Relaxed structures from a DFT study of these cases:
- a Si vacancy with added H near the interface of SiO2 on Si(001) (model 3)
- a Si vacancy near the interface of SiO2 on Si(001) (model 3)

They can include metastable forms and reference structures, such as a clean host or a free molecule. Learned potentials proposed many of the starting structures, and made any amorphous part.

A periodic cell (H7O69Si132, net moment 1 μB), relaxed in r2SCAN:
208
Lattice="10.8886 0 0 0 10.8886 0 0.5359 0.1607 30.0152" pbc="T T T"
O 2.833 8.143 0.156
O 8.338 2.657 0.251
Si 4.41 4.082 0.629
Si 1.679 7.057 0.626
Si 3.946 9.269 0.64
Si 1.3 1.233 0.72
Si 9.149 9.058 0.748
Si 7.257 1.523 0.781
Si 9.454 3.725 0.837
Si 7.472 7.325 0.781
Si 2.839 5.368 1.865
Si 8.346 5.462 1.98
Si 0.104 8.16 1.975
Si 5.596 8.158 1.951
Si 2.837 10.864 1.985
Si 5.68 2.725 2.052
Si 8.306 10.796 2.102
Si 0.066 2.568 2.18
Si 4.247 1.326 3.337
Si 1.515 4.028 3.333
Si 4.246 6.708 3.278
Si 7.006 4.094 3.407
Si 9.74 6.731 3.388
Si 1.473 9.503 3.365
Si 6.862 9.505 3.423
Si 9.653 1.206 3.519
Si 2.879 2.675 4.704
Si 5.585 5.401 4.727
Si 2.871 8.086 4.657
Si 8.301 8.1 4.703
Si 8.314 2.66 4.775
Si 0.188 5.368 4.751
Si 0.159 10.784 4.826
Si 5.553 10.864 4.781
Si 1.525 1.306 6.098
Si 6.947 1.304 6.14
Si 4.246 4.022 6.084
Si 9.71 3.998 6.11
Si 1.549 6.737 6.092
Si 6.957 6.745 6.092
Si 4.2 9.445 6.083
Si 9.654 9.424 6.123
Si 8.32 5.357 7.437
Si 2.859 10.817 7.449
Si 0.171 2.64 7.484
Si 5.593 2.672 7.469
Si 2.906 5.376 7.465
Si 0.148 8.072 7.451
Si 5.582 8.093 7.452
Si 8.308 10.792 7.495
Si 4.226 1.297 8.793
Si 9.68 1.278 8.845
Si 1.567 3.99 8.821
Si 6.972 4.013 8.833
Si 9.685 6.699 8.8
Si 1.497 9.45 8.806
Si 4.26 6.728 8.86
Si 6.929 9.415 8.855
Si 0.19 5.353 10.124
Si 8.31 2.639 10.206
Si 2.942 2.653 10.215
Si 5.625 5.347 10.23
Si 8.278 7.979 10.191
Si 2.87 8.114 10.181
Si 5.556 10.832 10.152
Si 11.045 10.791 10.192
Si 1.587 1.248 11.526
Si 6.868 1.291 11.54
Si 9.754 4.009 11.49
Si 1.541 6.692 11.506
Si 9.635 9.377 11.465
Si 4.219 9.497 11.549
Si 4.358 3.952 11.64
Si 7.003 6.587 11.687
Si 11.103 2.622 12.799
Si 10.964 7.999 12.802
Si 8.237 10.742 12.756
Si 2.954 5.378 12.877
Si 5.601 8.128 12.854
Si 2.881 10.834 13.006
Si 5.762 2.676 13.129
Si 8.421 5.134 13.062
Si 9.433 1.429 13.949
Si 1.281 9.451 14.128
Si 1.543 4.033 14.166
Si 4.161 6.93 14.226
Si 9.697 6.696 14.303
Si 6.903 9.479 14.267
Si 4.215 1.39 14.42
Si 7.949 3.209 14.561
H 6.664 5.189 15.047
Si 10.683 10.846 15.329
Si 2.598 8.117 15.531
Si 11.075 5.305 15.593
Si 8.288 8.114 15.594
Si 2.964 2.969 15.717
Si 5.519 10.796 15.715
Si 5.621 5.955 15.782
O 0.95 0.848 16.081
Si 9.739 3.553 16.33
Si 3.836 9.566 16.829
Si 4.195 4.561 16.855
Si 1.743 6.433 16.949
Si 9.357 9.692 16.885
Si 0.578 2.091 17.067
O 2.089 2.719 17.146
Si 6.934 7.211 17.291
O 3.02 5.545 17.481
H 3.05 10.547 17.634
O 8.229 10.677 17.63
Si 6.745 0.411 17.686
H 9.232 3.899 17.672
O 5.014 3.817 18.063
O 10.089 8.928 18.138
Si 5.348 8.594 18.248
O 1.093 7.073 18.305
O 6.773 1.872 18.379
O 10.968 1.407 18.457
Si 6.316 3.367 18.881
O 7.522 4.451 18.864
O 9.536 6.418 18.973
Si 10.625 7.634 18.955
O 5.941 10.209 18.98
Si 7.958 6.013 19.128
O 4.932 7.675 19.536
Si 10.867 1.394 20.054
O 5.846 3.254 20.412
O 10.996 8.188 20.436
O 9.311 1.399 20.551
O 0.703 2.732 20.567
Si 5.618 10.646 20.612
O 0.623 10.883 20.603
O 4.587 0.976 20.676
O 7.678 6.288 20.718
O 3.247 3.165 21.018
Si 4.643 7.816 21.124
O 7.021 0.215 21.196
Si 4.68 2.508 21.232
Si 10.871 9.554 21.294
O 1.578 5.14 21.352
O 3.118 7.394 21.43
O 4.968 9.394 21.379
Si 1.742 3.515 21.511
O 9.281 9.84 21.513
Si 8.57 0.401 21.588
O 5.591 6.909 22.051
Si 7.034 6.182 22.201
Si 2.354 6.228 22.269
O 6.907 4.64 22.696
O 0.694 9.345 22.723
O 5.176 2.577 22.769
O 1.419 2.988 22.999
O 8.652 0.991 23.073
O 3.459 5.37 23.09
O 7.859 6.998 23.327
O 1.376 6.899 23.351
Si 6.147 3.552 23.637
H 1.842 3.386 23.769
Si 0.693 8.251 23.911
O 10.091 7.872 24.348
Si 8.021 1.236 24.534
O 7.15 2.603 24.475
Si 3.842 5.167 24.642
O 5.247 4.384 24.688
Si 8.655 7.274 24.714
O 7.113 10.828 24.934
O 2.649 4.239 25.248
O 1.487 8.844 25.166
O 3.968 6.596 25.362
O 9.261 1.449 25.545
O 8.797 5.864 25.514
O 7.938 8.392 25.647
O 5.412 8.815 25.735
Si 6.85 9.559 25.928
H 2.926 10.721 26.035
O 0.734 2.661 26.152
Si 4.501 7.667 26.455
Si 2.179 9.533 26.457
Si 2.008 3.562 26.579
Si 10.127 2.236 26.658
O 9.353 3.631 26.98
Si 8.983 5.216 26.993
O 3.214 8.428 27.081
O 3.135 2.634 27.265
O 5.317 4.132 27.41
O 6.914 10.166 27.431
O 1.043 9.972 27.522
O 1.612 4.765 27.568
O 5.353 6.82 27.551
O 5.354 1.42 27.745
O 10.184 6.034 27.735
O 7.591 5.401 27.782
O 10.314 1.191 27.889
Si 4.567 2.81 27.995
Si 6.015 5.437 28.098
Si 6.137 0.209 28.506
Si 0.582 5.497 28.575
Si 10.99 10.76 28.578
O 9.9 9.718 29.183
O 1.401 6.676 29.309
O 5.092 10.158 29.311
H 7.724 7.248 29.362
O 7.21 0.902 29.483
O 4.394 3.11 29.577
O 10.92 4.392 29.606
H 2.381 2.316 29.735
O 5.784 5.323 29.704
O 0.944 0.311 29.88

A periodic cell (H7O69Si132, net moment 1 μB), relaxed in r2SCAN:
208
Lattice="10.8886 0 0 0 10.8886 0 0.5359 0.1607 30.0152" pbc="T T T"
O 2.768 8.206 0.154
O 8.278 2.716 0.251
Si 1.619 7.109 0.609
Si 3.892 9.328 0.625
Si 1.248 1.302 0.73
Si 4.36 4.103 0.65
Si 9.104 9.106 0.738
Si 7.21 1.574 0.788
Si 9.394 3.784 0.839
Si 7.408 7.39 0.763
Si 2.77 5.413 1.848
Si 5.532 8.218 1.941
Si 2.788 0.044 1.978
Si 8.271 5.53 1.969
Si 0.045 8.211 1.973
Si 5.629 2.775 2.075
Si 8.259 10.848 2.097
Si 10.883 2.624 2.188
Si 4.174 1.395 3.345
Si 1.433 4.099 3.328
Si 4.165 6.772 3.257
Si 6.921 4.185 3.409
Si 9.658 6.802 3.384
Si 1.402 9.579 3.35
Si 6.79 9.576 3.409
Si 9.575 1.274 3.526
Si 2.794 8.156 4.632
Si 2.793 2.749 4.702
Si 0.101 5.44 4.742
Si 5.482 5.485 4.735
Si 8.217 8.177 4.699
Si 5.478 0.046 4.772
Si 8.225 2.747 4.754
Si 10.973 10.853 4.826
Si 1.434 1.39 6.1
Si 6.853 1.408 6.115
Si 4.127 4.11 6.096
Si 9.601 4.085 6.094
Si 1.457 6.825 6.067
Si 6.851 6.844 6.09
Si 4.111 9.52 6.058
Si 9.563 9.507 6.124
Si 8.208 5.447 7.418
Si 10.953 8.145 7.438
Si 2.772 10.882 7.429
Si 10.93 2.721 7.464
Si 5.493 2.761 7.456
Si 2.762 5.464 7.477
Si 5.486 8.21 7.457
Si 8.217 10.917 7.467
Si 4.132 1.37 8.763
Si 1.354 4.095 8.826
Si 6.872 4.1 8.823
Si 4.147 6.825 8.827
Si 9.573 6.787 8.772
Si 1.403 9.533 8.794
Si 6.835 9.591 8.834
Si 9.579 1.37 8.862
Si 2.748 2.7 10.095
Si 8.235 8.178 10.099
Si 5.483 0.105 10.196
Si 8.202 2.738 10.229
Si 10.823 5.41 10.2
Si 5.525 5.463 10.18
Si 2.757 8.189 10.165
Si 10.95 10.871 10.193
Si 4.092 4.059 11.425
Si 1.325 6.802 11.449
Si 1.443 1.362 11.518
Si 6.921 6.853 11.508
Si 9.54 9.511 11.515
Si 4.113 9.611 11.496
Si 6.79 1.483 11.644
Si 9.459 4.099 11.691
Si 2.724 5.432 12.706
Si 5.538 8.257 12.75
Si 10.982 2.709 12.872
Si 10.871 8.089 12.863
Si 2.804 10.92 12.942
Si 8.145 10.852 12.858
Si 5.382 2.914 13.018
Si 8.041 5.508 13.121
Si 4.305 6.669 13.889
Si 9.662 1.205 14.098
Si 1.49 9.341 14.124
Si 1.566 4.017 14.186
Si 6.864 9.465 14.292
Si 4.221 1.341 14.369
Si 5.933 4.92 14.362
Si 9.65 6.722 14.393
H 7.593 3.43 15.2
Si 2.997 8.025 15.376
Si 10.968 10.655 15.425
Si 0.308 5.343 15.629
Si 8.601 2.469 15.734
Si 3.128 2.936 15.672
Si 8.227 8.084 15.68
Si 5.652 10.897 15.732
O 1.116 0.817 16.147
Si 4.635 4.561 16.429
Si 2.07 6.451 16.812
Si 4.096 9.497 16.808
Si 10.276 3.604 16.884
Si 9.481 9.604 16.927
Si 7.413 1.015 17.096
O 3.488 5.602 17.07
O 2.491 2.601 17.194
Si 0.983 1.974 17.274
Si 7.099 7.156 17.514
H 3.072 10.317 17.517
O 8.443 10.71 17.593
O 5.563 4.062 17.663
O 10.275 8.789 18.106
O 1.389 6.987 18.217
H 9.889 3.956 18.26
O 6.955 1.927 18.386
Si 5.439 8.506 18.409
O 0.523 1.208 18.625
Si 6.511 3.435 18.809
Si 10.916 7.535 18.925
O 9.825 6.326 19.043
O 7.774 4.433 19.064
O 5.966 9.856 19.209
Si 8.228 6.003 19.257
O 4.748 7.547 19.555
Si 11.004 1.225 20.185
O 5.666 3.319 20.168
O 0.418 8.116 20.387
O 9.4 1.111 20.471
O 4.756 0.862 20.676
Si 5.687 10.437 20.695
O 0.63 2.627 20.772
O 7.934 6.358 20.825
O 0.79 10.777 20.824
O 3.215 2.931 21.012
Si 4.726 2.417 21.12
Si 4.608 7.709 21.162
O 7.103 10.854 21.332
Si 11.035 9.384 21.358
O 1.634 4.989 21.451
O 4.942 9.258 21.538
O 9.425 9.598 21.493
Si 8.673 0.148 21.569
Si 1.782 3.364 21.622
O 3.106 7.283 21.57
O 5.622 6.733 21.946
Si 7.105 6.157 22.206
Si 2.403 6.073 22.377
O 5.304 2.578 22.623
O 7.057 4.592 22.638
O 0.783 9.103 22.806
O 8.855 0.782 23.042
O 1.553 2.862 23.135
O 3.561 5.224 23.131
O 7.736 7.009 23.43
Si 6.278 3.487 23.538
O 1.431 6.672 23.514
H 2.017 3.278 23.869
Si 0.706 8.03 24.004
O 7.293 2.498 24.309
O 10.079 7.662 24.345
Si 8.159 1.138 24.45
O 5.397 4.264 24.659
Si 4 5.07 24.671
Si 8.613 7.206 24.773
O 7.221 10.777 24.926
O 2.796 4.199 25.337
O 4.146 6.522 25.348
O 1.395 8.645 25.309
O 9.362 1.411 25.493
O 8.674 5.782 25.558
O 8.018 8.371 25.739
O 5.485 8.802 25.73
Si 6.919 9.547 25.946
H 2.882 10.596 25.934
O 0.768 2.701 26.145
Si 4.596 7.634 26.438
Si 2.189 9.424 26.478
Si 10.175 2.213 26.626
Si 2.043 3.566 26.623
O 9.353 3.569 26.989
Si 8.955 5.144 27.019
O 3.288 8.359 27.062
O 3.104 2.599 27.357
O 5.264 4.156 27.437
O 6.926 10.186 27.442
O 1.628 4.775 27.602
O 5.45 6.831 27.567
O 1.138 9.926 27.608
O 5.368 1.446 27.735
O 10.171 6.002 27.693
O 10.38 1.163 27.851
O 7.606 5.293 27.892
Si 4.556 2.811 28.026
Si 6.022 5.425 28.136
Si 6.129 0.228 28.499
Si 0.564 5.515 28.566
Si 11.03 10.75 28.583
O 9.902 9.738 29.176
O 1.345 6.729 29.292
H 7.653 7.314 29.345
O 5.058 10.193 29.295
O 7.175 0.925 29.506
O 4.398 3.093 29.614
O 10.887 4.444 29.628
O 5.737 5.344 29.736
H 2.303 2.409 29.754
O 0.925 0.343 29.908

A periodic cell (H7O69Si132, charge +1), relaxed in HSE06:
208
Lattice="10.8886 0 0 0 10.8886 0 0.5359 0.1607 30.0152" pbc="T T T"
O 2.861 8.14 0.192
O 8.356 2.664 0.289
Si 4.443 4.095 0.637
Si 1.707 7.055 0.65
Si 1.328 1.226 0.733
Si 3.969 9.267 0.669
Si 7.278 1.527 0.802
Si 7.508 7.329 0.815
Si 9.184 9.066 0.773
Si 9.476 3.726 0.865
Si 2.876 5.374 1.885
Si 8.375 5.465 2.01
Si 0.133 8.16 1.998
Si 5.625 8.159 1.972
Si 2.854 10.856 2.01
Si 5.703 2.731 2.069
Si 8.332 10.8 2.12
Si 0.095 2.564 2.192
Si 4.27 1.327 3.347
Si 1.546 4.027 3.339
Si 4.278 6.712 3.295
Si 7.035 4.096 3.425
Si 9.77 6.733 3.406
Si 1.498 9.5 3.389
Si 6.89 9.508 3.435
Si 9.682 1.208 3.532
Si 2.906 2.677 4.71
Si 5.616 5.406 4.737
Si 2.903 8.087 4.67
Si 8.328 8.104 4.708
Si 8.349 2.663 4.786
Si 0.222 5.367 4.756
Si 0.185 10.788 4.837
Si 5.579 10.867 4.787
Si 1.554 1.31 6.103
Si 6.976 1.308 6.137
Si 4.277 4.024 6.082
Si 9.752 3.999 6.12
Si 1.579 6.736 6.094
Si 6.986 6.749 6.098
Si 4.229 9.448 6.09
Si 9.677 9.428 6.123
Si 8.352 5.356 7.43
Si 0.176 8.076 7.436
Si 2.885 10.82 7.45
Si 0.217 2.644 7.499
Si 5.621 2.674 7.461
Si 2.943 5.378 7.459
Si 5.611 8.098 7.455
Si 8.335 10.8 7.488
Si 4.26 1.3 8.786
Si 9.708 1.282 8.836
Si 1.635 3.991 8.832
Si 6.997 4.013 8.82
Si 9.717 6.702 8.778
Si 6.958 9.43 8.846
Si 1.52 9.45 8.793
Si 4.281 6.733 8.854
Si 0.242 5.37 10.089
Si 5.569 10.83 10.147
Si 3.013 2.648 10.24
Si 8.333 2.642 10.19
Si 5.654 5.35 10.21
Si 8.311 7.989 10.155
Si 2.889 8.12 10.168
Si 0.183 10.793 10.174
Si 9.797 4.024 11.425
Si 9.668 9.369 11.437
Si 1.621 1.241 11.503
Si 6.906 1.275 11.528
Si 1.571 6.697 11.494
Si 4.227 9.5 11.541
Si 7.011 6.628 11.633
Si 4.432 3.977 11.68
Si 0.241 2.631 12.736
Si 8.236 10.688 12.726
Si 10.992 8.009 12.783
Si 5.598 8.124 12.837
Si 8.468 5.207 12.941
Si 2.974 5.385 12.871
Si 2.889 10.83 13.001
Si 5.797 2.597 13.181
Si 9.467 1.394 13.842
Si 1.534 4.038 14.119
Si 1.288 9.461 14.13
Si 4.168 6.925 14.222
Si 8.009 3.237 14.29
Si 9.688 6.725 14.265
Si 6.881 9.466 14.261
Si 4.186 1.364 14.477
H 6.647 5.146 15.066
Si 10.639 10.828 15.313
Si 11.026 5.29 15.524
Si 2.58 8.085 15.52
Si 8.236 8.08 15.583
Si 2.881 2.976 15.718
Si 5.481 10.744 15.736
Si 5.598 5.924 15.788
O 0.849 0.838 16.13
Si 9.584 3.574 16.21
Si 3.802 9.521 16.847
Si 4.15 4.54 16.856
Si 1.691 6.401 16.929
Si 9.298 9.664 16.855
Si 0.429 2.111 17.041
O 1.909 2.8 17.086
Si 6.901 7.179 17.3
H 8.963 3.968 17.481
O 2.973 5.529 17.457
H 3.01 10.523 17.616
O 8.185 10.655 17.602
Si 6.702 0.379 17.71
O 4.989 3.799 18.044
O 10.053 8.9 18.083
O 6.735 1.861 18.35
O 1.034 7.046 18.266
Si 5.328 8.58 18.271
O 10.811 1.54 18.461
Si 6.276 3.346 18.886
O 7.484 4.43 18.88
Si 10.582 7.625 18.932
O 9.496 6.408 18.963
O 5.918 10.196 18.988
Si 7.927 5.989 19.153
O 4.937 7.66 19.552
Si 10.804 1.435 20.064
O 5.792 3.226 20.402
O 10.966 8.21 20.388
O 0.571 10.9 20.526
O 9.268 1.43 20.603
O 0.677 2.741 20.587
Si 5.596 10.632 20.637
O 4.558 0.952 20.687
O 7.664 6.266 20.733
O 3.212 3.135 21.05
Si 4.637 7.796 21.144
O 7.001 0.204 21.199
Si 4.645 2.482 21.251
Si 10.849 9.574 21.253
O 1.564 5.133 21.375
O 3.116 7.369 21.425
O 4.953 9.375 21.387
Si 1.713 3.51 21.543
O 9.264 9.848 21.489
Si 8.544 0.398 21.616
O 5.593 6.901 22.064
Si 7.029 6.165 22.226
Si 2.337 6.227 22.284
O 6.883 4.623 22.701
O 0.692 9.366 22.667
O 5.17 2.553 22.771
O 1.38 2.985 23.024
O 8.627 0.95 23.106
O 3.434 5.374 23.112
O 1.36 6.933 23.337
O 7.857 6.972 23.347
Si 6.13 3.533 23.645
H 1.791 3.379 23.8
Si 0.681 8.293 23.88
O 10.075 7.927 24.306
O 7.138 2.594 24.477
Si 8.012 1.233 24.566
O 5.221 4.356 24.687
Si 3.83 5.161 24.658
Si 8.668 7.29 24.718
O 7.105 10.836 24.984
O 1.472 8.899 25.127
O 2.633 4.246 25.268
O 3.988 6.587 25.366
O 8.861 5.897 25.53
O 9.259 1.474 25.556
O 7.938 8.398 25.649
O 5.416 8.811 25.771
Si 6.85 9.557 25.962
H 2.934 10.73 26.038
O 0.742 2.661 26.187
Si 2.17 9.544 26.438
Si 4.493 7.661 26.467
Si 2.014 3.564 26.606
Si 10.129 2.247 26.676
O 9.364 3.649 26.994
Si 9.007 5.237 27.006
O 3.187 8.418 27.052
O 3.157 2.652 27.283
O 5.354 4.125 27.426
O 1.037 9.98 27.507
O 6.918 10.158 27.465
O 1.619 4.763 27.596
O 5.328 6.812 27.574
O 5.364 1.421 27.783
O 7.601 5.441 27.764
O 10.2 6.036 27.776
O 10.306 1.189 27.897
Si 4.588 2.818 28.013
Si 6.03 5.444 28.103
Si 6.152 0.213 28.536
Si 0.599 5.497 28.605
Si 11.005 10.768 28.578
O 9.935 9.724 29.215
O 1.427 6.666 29.345
H 7.766 7.237 29.4
O 5.115 10.168 29.355
O 7.224 0.907 29.512
O 4.411 3.133 29.592
O 10.942 4.4 29.644
O 5.821 5.325 29.713
H 2.449 2.318 29.785
O 0.98 0.332 29.86

A periodic cell (H7O69Si132, net moment 1 μB), relaxed in HSE06:
208
Lattice="10.8886 0 0 0 10.8886 0 0.5359 0.1607 30.0152" pbc="T T T"
O 2.861 8.154 0.188
O 8.357 2.68 0.284
Si 1.707 7.067 0.642
Si 1.334 1.241 0.733
Si 4.452 4.104 0.651
Si 3.971 9.281 0.664
Si 7.283 1.54 0.801
Si 7.511 7.346 0.806
Si 9.191 9.079 0.771
Si 9.478 3.74 0.863
Si 2.876 5.387 1.882
Si 8.376 5.484 2.003
Si 0.138 8.175 1.996
Si 5.627 8.174 1.966
Si 2.862 10.876 2.005
Si 5.716 2.748 2.079
Si 8.339 10.815 2.118
Si 0.093 2.574 2.192
Si 4.272 1.348 3.346
Si 1.544 4.043 3.335
Si 4.278 6.73 3.291
Si 7.039 4.124 3.427
Si 9.769 6.752 3.402
Si 1.503 9.522 3.383
Si 6.89 9.526 3.428
Si 9.682 1.224 3.535
Si 2.905 2.697 4.71
Si 0.221 5.388 4.75
Si 5.612 5.428 4.741
Si 2.907 8.111 4.663
Si 8.327 8.125 4.704
Si 8.355 2.693 4.78
Si 0.192 10.807 4.838
Si 5.581 10.889 4.779
Si 1.559 1.331 6.107
Si 6.968 1.349 6.118
Si 9.76 4.02 6.119
Si 4.263 4.051 6.088
Si 1.576 6.763 6.082
Si 6.987 6.773 6.096
Si 9.677 9.45 6.12
Si 4.232 9.473 6.083
Si 8.356 5.375 7.423
Si 0.177 8.094 7.434
Si 0.228 2.673 7.504
Si 5.613 2.7 7.459
Si 2.921 5.41 7.463
Si 5.613 8.128 7.45
Si 2.894 10.843 7.452
Si 8.337 10.855 7.454
Si 4.258 1.331 8.796
Si 9.704 1.316 8.826
Si 6.995 4.039 8.81
Si 9.726 6.709 8.775
Si 4.269 6.764 8.843
Si 1.519 9.475 8.787
Si 6.965 9.496 8.802
Si 1.624 4.025 8.861
Si 0.204 5.37 10.149
Si 8.338 8.071 10.077
Si 5.585 10.863 10.142
Si 8.323 2.666 10.186
Si 5.654 5.39 10.184
Si 2.874 8.139 10.169
Si 0.183 10.832 10.155
Si 3.026 2.692 10.259
Si 9.702 9.382 11.415
Si 1.572 1.314 11.492
Si 6.938 1.286 11.535
Si 9.709 4.04 11.508
Si 1.573 6.701 11.515
Si 6.994 6.769 11.514
Si 4.211 9.549 11.513
Si 4.489 4.009 11.697
Si 8.264 10.67 12.706
Si 11.076 2.651 12.804
Si 11.011 8.033 12.803
Si 5.586 8.167 12.788
Si 3 5.389 12.886
Si 8.383 5.432 12.85
Si 2.887 10.911 12.937
Si 5.889 2.618 13.204
Si 9.56 1.229 13.92
Si 1.546 4.053 14.143
Si 1.427 9.446 14.092
Si 4.255 6.905 14.212
Si 6.859 9.49 14.215
Si 9.634 6.793 14.282
Si 4.192 1.4 14.414
Si 7.963 2.569 14.95
H 6.674 5.063 15.191
Si 10.82 10.727 15.326
Si 11.024 5.348 15.484
Si 2.739 8.142 15.506
Si 8.19 8.156 15.612
Si 2.93 3.005 15.742
Si 5.493 10.809 15.66
Si 5.641 5.928 15.831
O 0.927 0.858 16.128
Si 9.705 3.607 16.312
Si 7.175 1.171 16.73
Si 9.312 9.763 16.813
Si 4.114 4.632 16.914
Si 1.675 6.518 16.851
Si 3.911 9.586 16.905
Si 0.518 2.095 17.091
O 1.999 2.78 17.132
O 8.314 0.108 17.263
Si 6.856 7.255 17.345
O 2.887 5.595 17.447
H 3.003 10.582 17.539
H 9.122 4.043 17.593
O 6.769 2.129 17.986
O 0.95 7.245 18.108
O 4.901 3.996 18.189
O 9.864 9.022 18.171
O 10.897 1.477 18.491
Si 5.326 8.629 18.452
Si 6.259 3.409 18.829
O 7.444 4.516 18.939
O 9.489 6.449 18.922
Si 10.515 7.713 18.886
Si 7.914 6.064 19.155
O 5.88 9.931 19.297
O 4.786 7.567 19.59
Si 10.794 1.354 20.091
O 5.849 2.966 20.311
O 10.968 8.184 20.362
O 9.237 1.308 20.57
O 0.578 10.839 20.575
O 0.648 2.649 20.669
O 7.71 6.359 20.751
Si 5.579 10.447 20.805
O 4.529 0.777 20.878
O 3.247 3.041 20.975
Si 4.673 2.351 21.224
Si 4.572 7.685 21.194
Si 10.854 9.509 21.279
O 1.556 5.004 21.422
O 6.963 10.983 21.416
O 3.042 7.282 21.5
O 9.275 9.77 21.548
Si 8.531 0.313 21.644
Si 1.769 3.386 21.551
O 4.93 9.208 21.625
O 5.524 6.695 22.036
Si 7.025 6.128 22.203
Si 2.295 6.117 22.332
O 6.987 4.563 22.638
O 5.177 2.582 22.743
O 0.72 9.254 22.676
O 1.542 2.831 23.047
O 8.735 0.924 23.115
O 3.412 5.287 23.151
O 1.292 6.793 23.391
O 7.761 6.955 23.383
Si 6.186 3.517 23.591
H 1.985 3.239 23.795
Si 0.651 8.188 23.887
O 10.022 7.884 24.281
O 7.17 2.557 24.435
Si 8.059 1.21 24.542
O 5.323 4.38 24.652
Si 3.898 5.124 24.668
Si 8.621 7.26 24.719
O 7.15 10.814 24.975
O 1.418 8.779 25.163
O 2.745 4.187 25.328
O 4.031 6.566 25.36
O 8.835 5.867 25.534
O 9.277 1.466 25.571
O 7.931 8.368 25.684
O 5.419 8.823 25.776
H 2.897 10.662 25.947
Si 6.864 9.553 25.959
O 0.76 2.667 26.19
Si 2.152 9.489 26.413
Si 4.511 7.654 26.455
Si 2.037 3.551 26.632
Si 10.149 2.244 26.676
O 9.38 3.64 27.01
Si 9.002 5.221 27.009
O 3.195 8.394 27.043
O 3.131 2.621 27.366
O 5.318 4.133 27.435
O 1.056 9.966 27.507
O 6.928 10.165 27.462
O 1.621 4.772 27.591
O 5.348 6.818 27.574
O 5.379 1.43 27.783
O 7.599 5.406 27.78
O 10.192 6.035 27.775
O 10.338 1.191 27.902
Si 4.586 2.812 28.038
Si 6.026 5.442 28.105
Si 6.163 0.218 28.532
Si 0.599 5.505 28.598
Si 11.032 10.765 28.573
O 9.953 9.732 29.215
O 1.423 6.678 29.338
O 5.12 10.177 29.349
H 7.768 7.254 29.391
O 7.23 0.913 29.516
O 4.441 3.117 29.622
O 10.95 4.412 29.648
O 5.816 5.333 29.716
H 2.442 2.35 29.796
O 1.012 0.329 29.854
